Relaxed structures: P63/mmc Zr2InN(0001) on Fm-3m Ir(111)

9 cells of Zr2InN(0001) on 13 of Ir(111), with [1-210] along [3-41]; the film is strained by −0.9% and −0.9% in the plane and +0.6% along its normal. The learned potential PET-MAD placed the film on the substrate, for up to three pairs of terminations. DFT then relaxed up to 6 Å on each side of the interface, with the rest of the substrate held and the rest of the film rigid, and the same atoms of each slab alone.

The interface (18 In, 78 Ir, 18 N and 36 Zr atoms), relaxed in r2SCAN+rVV10:
150
Lattice="-2.71 9.3879 0 -6.7751 -7.0409 0 0 0 40.32" pbc="T T F"
Ir -6.771 -3.913 7.225
Ir -4.061 -3.913 7.225
Ir -8.126 -1.566 7.225
Ir -5.416 -1.566 7.225
Ir -2.706 -1.566 7.225
Ir -6.771 0.781 7.225
Ir -4.061 0.781 7.225
Ir -1.351 0.781 7.225
Ir -8.126 3.128 7.225
Ir -5.416 3.128 7.225
Ir -2.706 3.128 7.225
Ir -4.061 5.475 7.225
Ir -2.706 7.822 7.225
Ir -6.772 -5.478 9.39
Ir -5.417 -3.131 9.39
Ir -6.772 -0.784 9.39
Ir -4.062 -0.784 9.39
Ir -1.352 -0.784 9.39
Ir -8.127 1.563 9.39
Ir -5.417 1.563 9.39
Ir -2.707 1.563 9.39
Ir -6.772 3.91 9.39
Ir -4.062 3.91 9.39
Ir -1.352 3.91 9.39
Ir -5.417 6.257 9.39
Ir -2.707 6.257 9.39
Ir -5.42 -4.694 11.591
Ir -6.775 -2.347 11.591
Ir -4.065 -2.347 11.591
Ir -8.13 0 11.591
Ir -5.42 0 11.591
Ir -2.71 0 11.591
Ir 0 0 11.591
Ir -6.775 2.347 11.591
Ir -4.065 2.347 11.591
Ir -1.355 2.347 11.591
Ir -5.42 4.694 11.591
Ir -2.71 4.694 11.591
Ir -4.065 7.041 11.591
Ir -6.771 -3.906 13.824
Ir -4.057 -3.903 13.814
Ir -8.125 -1.557 13.815
Ir -5.404 -1.57 13.812
Ir -2.699 -1.563 13.815
Ir -6.777 0.78 13.79
Ir -4.05 0.783 13.795
Ir -1.356 0.786 13.815
Ir -8.137 3.131 13.803
Ir -5.415 3.147 13.79
Ir -2.702 3.149 13.814
Ir -4.058 5.495 13.811
Ir -2.717 7.826 13.805
Ir -5.411 1.57 15.926
Ir -6.796 -5.478 16.034
Ir -5.418 -3.145 16.04
Ir -6.746 -0.802 16
Ir -4.037 -0.777 16.007
Ir -8.148 1.534 15.985
Ir -2.703 1.597 16.008
Ir -6.81 3.906 15.99
Ir -4.077 3.947 15.998
Ir -1.345 3.925 16.035
Ir -1.354 -0.778 16.06
Ir -5.432 6.261 16.061
Ir -2.707 6.254 16.056
Ir -5.363 0.055 18.145
Ir -6.77 2.286 18.093
Ir -4.131 2.389 18.139
Ir -5.448 -4.769 18.299
Ir -6.715 -2.341 18.323
Ir -4.039 -2.299 18.317
Ir -8.071 -0.028 18.251
Ir -2.695 0.06 18.291
Ir -9.451 2.272 18.305
Ir -1.4 2.395 18.323
Ir -5.495 4.672 18.273
Ir -2.764 4.707 18.314
Ir -4.074 7.034 18.415
Zr -4.969 -3.467 20.592
Zr -2.715 -1.175 20.628
Zr -5.966 -0.422 20.588
Zr -0.445 1.222 20.59
Zr -3.525 1.925 20.588
Zr -6.776 2.875 20.581
Zr -1.359 4.322 20.602
Zr -4.474 5.132 20.625
Zr -2.309 7.484 20.624
N -7.227 0.983 21.839
N -5.42 -5.304 21.914
N -3.156 -2.987 21.91
N -6.331 -2.197 21.929
N -0.92 -0.603 21.901
N -4.103 0.145 21.857
N -1.803 2.507 21.927
N -4.944 3.27 21.857
N -2.693 5.652 21.917
Zr -6.773 -4.009 23.137
Zr -4.52 -1.659 23.142
Zr -7.68 -0.865 23.143
Zr -2.268 0.677 23.148
Zr -5.424 1.465 23.102
Zr -8.58 2.253 23.137
Zr -3.165 3.808 23.138
Zr -6.316 4.593 23.142
Zr -4.065 6.947 23.164
In -4.97 -3.487 25.618
In -2.712 -1.14 25.618
In -5.874 -0.357 25.618
In -0.454 1.207 25.618
In -3.615 1.99 25.618
In -6.777 2.772 25.618
In -1.357 4.337 25.618
In -4.519 5.119 25.618
In -2.26 7.466 25.618
Zr -6.778 -4.009 28.097
Zr -4.52 -1.662 28.097
Zr -7.682 -0.88 28.097
Zr -2.262 0.685 28.097
Zr -5.423 1.467 28.097
Zr -8.585 2.25 28.097
Zr -3.165 3.814 28.097
Zr -6.327 4.597 28.097
Zr -4.068 6.944 28.097
N -5.423 -5.312 29.378
N -3.165 -2.965 29.378
N -6.326 -2.183 29.378
N -0.906 -0.619 29.378
N -4.068 0.164 29.378
N -7.23 0.946 29.378
N -1.81 2.511 29.378
N -4.971 3.293 29.378
N -2.713 5.64 29.378
Zr -4.973 -3.488 30.614
Zr -2.714 -1.141 30.614
Zr -5.876 -0.358 30.614
Zr -0.456 1.206 30.614
Zr -3.618 1.989 30.614
Zr -6.779 2.771 30.614
Zr -1.359 4.336 30.614
Zr -4.521 5.118 30.614
Zr -2.263 7.465 30.614
In -6.776 -4.01 33.122
In -4.518 -1.663 33.122
In -7.679 -0.881 33.122
In -2.259 0.684 33.122
In -5.421 1.466 33.122
In -8.583 2.248 33.122
In -3.163 3.813 33.122
In -6.324 4.595 33.122
In -4.066 6.942 33.122

The strained slab of P63/mmc Zr2InN(0001) alone (18 In, 18 N and 36 Zr atoms), relaxed in r2SCAN+rVV10:
72
Lattice="-2.71 9.3879 0 -6.7751 -7.0409 0 0 0 25.6" pbc="T T F"
Zr -4.968 -3.463 6.569
Zr -2.71 -1.117 6.569
Zr -5.871 -0.334 6.569
Zr -0.451 1.23 6.569
Zr -3.613 2.013 6.569
Zr -6.775 2.795 6.569
Zr -1.355 4.36 6.569
Zr -4.516 5.142 6.569
Zr -2.258 7.489 6.569
N -5.422 -5.296 7.831
N -3.164 -2.949 7.831
N -6.325 -2.166 7.831
N -0.905 -0.602 7.831
N -4.067 0.181 7.831
N -7.229 0.963 7.831
N -1.809 2.528 7.831
N -4.971 3.31 7.831
N -2.712 5.657 7.831
Zr -6.777 -3.99 9.056
Zr -4.519 -1.644 9.056
Zr -7.68 -0.861 9.056
Zr -2.26 0.703 9.056
Zr -5.422 1.486 9.056
Zr -8.584 2.268 9.056
Zr -3.164 3.833 9.056
Zr -6.325 4.615 9.056
Zr -4.067 6.962 9.056
In -4.972 -3.476 11.54
In -2.714 -1.129 11.54
In -5.875 -0.346 11.54
In -0.455 1.218 11.54
In -3.617 2 11.54
In -6.779 2.783 11.54
In -1.359 4.348 11.54
In -4.52 5.13 11.54
In -2.262 7.477 11.54
Zr -6.78 -3.998 14.019
Zr -4.522 -1.651 14.019
Zr -7.683 -0.869 14.019
Zr -2.263 0.696 14.019
Zr -5.425 1.478 14.019
Zr -8.587 2.261 14.019
Zr -3.167 3.825 14.019
Zr -6.328 4.608 14.019
Zr -4.07 6.954 14.019
N -5.425 -5.302 15.299
N -3.166 -2.955 15.299
N -6.328 -2.172 15.299
N -0.908 -0.608 15.299
N -4.07 0.175 15.299
N -7.231 0.957 15.299
N -1.811 2.522 15.299
N -4.973 3.304 15.299
N -2.715 5.651 15.299
Zr -4.974 -3.477 16.535
Zr -2.716 -1.13 16.535
Zr -5.878 -0.347 16.535
Zr -0.458 1.217 16.535
Zr -3.619 2 16.535
Zr -6.781 2.782 16.535
Zr -1.361 4.347 16.535
Zr -4.523 5.129 16.535
Zr -2.264 7.476 16.535
In -6.778 -3.999 19.043
In -4.519 -1.652 19.043
In -7.681 -0.87 19.043
In -2.261 0.695 19.043
In -5.423 1.477 19.043
In -8.584 2.259 19.043
In -3.164 3.824 19.043
In -6.326 4.606 19.043
In -4.068 6.953 19.043
